Relaxed structures: Pnma YCuS2(100) on P42/mnm TiO2(110)

3 cells of YCuS2(100) on 4 of TiO2(110), with [001] along [1-10]; the film is strained by +4.2% and +0.3% in the plane and −2.4% along its normal. The learned potential PET-MAD placed the film on the substrate, for up to three pairs of terminations. DFT then relaxed up to 6 Å on each side of the interface, with the rest of the substrate held and the rest of the film rigid, and the same atoms of each slab alone.

The interface (18 Cu, 96 O, 36 S, 48 Ti and 18 Y atoms), relaxed in r2SCAN+rVV10:
216
Lattice="0 6.4877 0 -11.8296 0 0 0 0 51.84" pbc="T T F"
O -11.819 6.484 6.791
O -8.862 6.484 6.791
O -5.905 6.484 6.791
O -2.947 6.484 6.791
Ti -10.333 0.003 7.853
Ti -7.375 0.003 7.853
Ti -4.418 0.003 7.853
Ti -1.461 0.003 7.853
O -10.346 2.026 7.919
O -7.389 2.026 7.919
O -4.431 2.026 7.919
O -1.474 2.026 7.919
O -10.345 4.46 7.925
O -7.387 4.46 7.925
O -4.43 4.46 7.925
O -1.473 4.46 7.925
Ti -11.826 3.245 8.247
Ti -8.869 3.245 8.247
Ti -5.911 3.245 8.247
Ti -2.954 3.245 8.247
O -8.872 0.003 9.33
O -5.915 0.003 9.33
O -2.957 0.003 9.33
O 0 0.003 9.33
O -8.872 3.242 10.044
O -5.915 3.242 10.044
O -2.957 3.242 10.044
O 0 3.242 10.044
Ti -11.818 6.487 11.182
Ti -8.861 6.487 11.182
Ti -5.903 6.487 11.182
Ti -2.946 6.487 11.182
O -10.351 1.298 11.291
O -7.394 1.298 11.291
O -4.436 1.298 11.291
O -1.479 1.298 11.291
O -10.352 5.187 11.29
O -7.394 5.187 11.29
O -4.437 5.187 11.29
O -1.48 5.187 11.29
Ti -10.351 3.243 11.402
Ti -7.394 3.243 11.402
Ti -4.437 3.243 11.402
Ti -1.479 3.243 11.402
O -8.872 3.244 12.578
O -5.915 3.244 12.578
O -2.957 3.244 12.578
O 0 3.244 12.578
O -8.872 0 13.282
O -5.915 0 13.282
O -2.957 0 13.282
O 0 0 13.282
Ti -10.351 0 14.552
Ti -7.394 0 14.552
Ti -4.436 0 14.552
Ti -1.479 0 14.552
O -10.351 1.974 14.552
O -7.394 1.974 14.552
O -4.436 1.974 14.552
O -1.479 1.974 14.552
Ti -8.872 3.244 14.552
Ti -5.915 3.244 14.552
Ti -2.957 3.244 14.552
Ti 0 3.244 14.552
O -10.351 4.514 14.552
O -7.394 4.514 14.552
O -4.436 4.514 14.552
O -1.479 4.514 14.552
O -8.872 0 15.822
O -5.915 0 15.822
O -2.957 0 15.822
O 0 0 15.822
O -8.872 3.244 16.526
O -5.915 3.244 16.526
O -2.957 3.244 16.526
O 0 3.244 16.526
Ti -8.872 0 17.796
Ti -5.915 0 17.796
Ti -2.957 0 17.796
Ti 0 0 17.796
O -10.351 1.27 17.796
O -7.394 1.27 17.796
O -4.436 1.27 17.796
O -1.479 1.27 17.796
Ti -10.351 3.244 17.796
Ti -7.394 3.244 17.796
Ti -4.436 3.244 17.796
Ti -1.479 3.244 17.796
O -10.351 5.218 17.796
O -7.394 5.218 17.796
O -4.436 5.218 17.796
O -1.479 5.218 17.796
O -8.872 3.244 19.066
O -5.915 3.244 19.066
O -2.957 3.244 19.066
O 0 3.244 19.066
O -8.872 0 19.77
O -5.915 0 19.77
O -2.957 0 19.77
O 0 0 19.77
Ti -4.434 6.474 20.909
O -7.4 1.972 21.03
O -4.435 1.972 21.03
O -1.472 1.972 21.032
Ti -8.866 3.237 21.031
Ti -0.005 3.245 21.029
O -10.351 4.517 21.046
O -7.39 4.521 21.046
O -1.482 4.522 21.045
Ti -7.473 6.473 21.006
Ti -1.399 6.481 21.011
O -10.351 1.97 21.05
Ti -5.913 3.227 21.098
Ti -2.957 3.232 21.099
O -4.436 4.528 21.061
Ti -10.352 6.481 21.157
O -5.921 0.049 22.271
O -2.95 0.045 22.278
O -8.866 6.478 22.34
O -0.006 6.476 22.342
O -8.859 3.231 23
O -5.925 3.208 23.029
O -2.945 3.211 23.03
O -0.014 3.233 23
Ti -5.891 0.017 24.064
Ti -2.982 0.018 24.078
O -4.439 5.216 24.11
Ti -10.35 3.114 24.189
O -4.438 1.3 24.264
Ti -4.434 3.265 24.332
O -7.324 5.23 24.281
O -1.549 5.231 24.302
O -10.35 1.215 24.395
O -7.357 1.259 24.38
O -1.512 1.257 24.386
Ti -7.417 3.203 24.387
Ti -1.45 3.199 24.388
O -10.347 5.215 24.469
Ti -8.831 6.43 24.463
Ti -0.037 6.427 24.473
O -11.773 3.289 25.539
O -8.928 3.283 25.536
O -5.941 3.373 25.594
O -2.928 3.364 25.594
S -4.401 6.265 26.728
S -8.491 6.261 26.807
S -0.338 6.27 26.815
Y -10.332 4.255 27.096
Y -2.463 4.565 27.444
Y -6.352 4.576 27.456
Cu -4.407 0.664 28.814
S -8.345 3.069 28.756
S -4.409 3.061 28.763
S -0.473 3.068 28.761
Cu -8.369 0.73 28.899
Cu -0.447 0.732 28.912
S -10.322 6.243 29.811
S -6.389 6.256 29.792
S -2.426 6.251 29.793
Cu -10.318 2.142 29.918
Cu -6.353 2.159 29.891
Cu -2.468 2.155 29.894
Y -8.371 4.696 31.029
Y -0.445 4.697 31.029
Y -4.407 4.684 31.054
S -10.322 3.14 31.963
S -6.379 3.14 31.963
S -2.436 3.14 31.963
S -8.35 6.384 33.142
S -4.407 6.384 33.142
S -0.464 6.384 33.142
Y -10.322 1.442 34.059
Y -6.379 1.442 34.059
Y -2.435 1.442 34.059
Cu -8.351 5.44 35.234
Cu -4.407 5.44 35.234
Cu -0.464 5.44 35.234
S -8.35 3.038 35.301
S -4.407 3.038 35.301
S -0.464 3.038 35.301
S -10.322 6.292 36.341
S -6.379 6.292 36.341
S -2.436 6.292 36.341
Cu -10.322 3.889 36.409
Cu -6.379 3.889 36.409
Cu -2.436 3.889 36.409
Y -8.35 1.402 37.584
Y -4.407 1.402 37.584
Y -0.464 1.402 37.584
S -10.322 2.947 38.501
S -6.379 2.947 38.501
S -2.435 2.947 38.501
S -8.35 6.191 39.679
S -4.407 6.191 39.679
S -0.464 6.191 39.679
Y -10.321 4.654 40.583
Y -6.377 4.654 40.583
Y -2.434 4.654 40.583
Cu -8.35 0.612 41.803
Cu -4.406 0.612 41.803
Cu -0.463 0.612 41.803
S -8.349 2.998 41.755
S -4.406 2.998 41.755
S -0.462 2.998 41.755
S -10.322 6.263 42.905
S -6.379 6.263 42.905
S -2.436 6.263 42.905
Cu -10.308 2.186 42.978
Cu -6.365 2.186 42.978
Cu -2.422 2.186 42.978
Y -8.347 4.456 43.974
Y -4.403 4.456 43.974
Y -0.46 4.456 43.974
S -10.319 3.171 45.043
S -6.375 3.171 45.043
S -2.432 3.171 45.043

The strained slab of Pnma YCuS2(100) alone (18 Cu, 36 S and 18 Y atoms), relaxed in r2SCAN+rVV10:
72
Lattice="0 6.4877 0 -11.8296 0 0 0 0 32" pbc="T T F"
S -8.342 6.304 6.791
S -4.399 6.304 6.791
S -0.456 6.304 6.791
Y -10.314 4.987 7.838
Y -6.37 4.988 7.838
Y -2.427 4.987 7.838
Cu -8.352 0.786 8.859
Cu -4.404 0.787 8.859
Cu -0.456 0.786 8.859
S -8.341 3.177 8.895
S -4.399 3.177 8.895
S -0.456 3.176 8.895
Cu -10.317 2.356 10.018
Cu -6.372 2.355 10.019
Cu -2.431 2.355 10.019
S -10.313 6.444 10.073
S -6.37 6.444 10.072
S -2.427 6.444 10.072
Y -8.341 4.778 11.236
Y -4.398 4.778 11.236
Y -0.455 4.778 11.236
S -10.313 3.243 12.145
S -6.37 3.243 12.145
S -2.426 3.243 12.145
S -8.341 -0.001 13.324
S -4.397 -0.001 13.324
S -0.454 -0.001 13.324
Y -10.312 1.544 14.241
Y -6.369 1.544 14.241
Y -2.426 1.544 14.241
Cu -8.341 5.543 15.415
Cu -4.398 5.543 15.415
Cu -0.455 5.543 15.415
S -8.341 3.141 15.483
S -4.398 3.141 15.483
S -0.454 3.141 15.483
S -10.313 6.395 16.523
S -6.37 6.395 16.523
S -2.426 6.395 16.523
Cu -10.312 3.991 16.591
Cu -6.369 3.991 16.591
Cu -2.426 3.991 16.591
Y -8.341 1.504 17.766
Y -4.397 1.504 17.766
Y -0.454 1.504 17.766
S -10.312 3.05 18.683
S -6.369 3.05 18.683
S -2.426 3.05 18.683
S -8.341 6.294 19.861
S -4.398 6.294 19.861
S -0.454 6.294 19.861
Y -10.311 4.757 20.765
Y -6.368 4.757 20.765
Y -2.425 4.757 20.765
S -8.339 3.1 21.936
S -4.396 3.1 21.936
S -0.453 3.1 21.936
Cu -8.34 0.715 21.985
Cu -4.397 0.715 21.985
Cu -0.454 0.715 21.985
S -10.313 6.366 23.087
S -6.369 6.366 23.087
S -2.426 6.366 23.087
Cu -10.299 2.289 23.16
Cu -6.356 2.289 23.16
Cu -2.412 2.289 23.16
Y -8.337 4.558 24.156
Y -4.394 4.558 24.156
Y -0.451 4.558 24.156
S -10.309 3.274 25.225
S -6.366 3.274 25.225
S -2.423 3.274 25.225
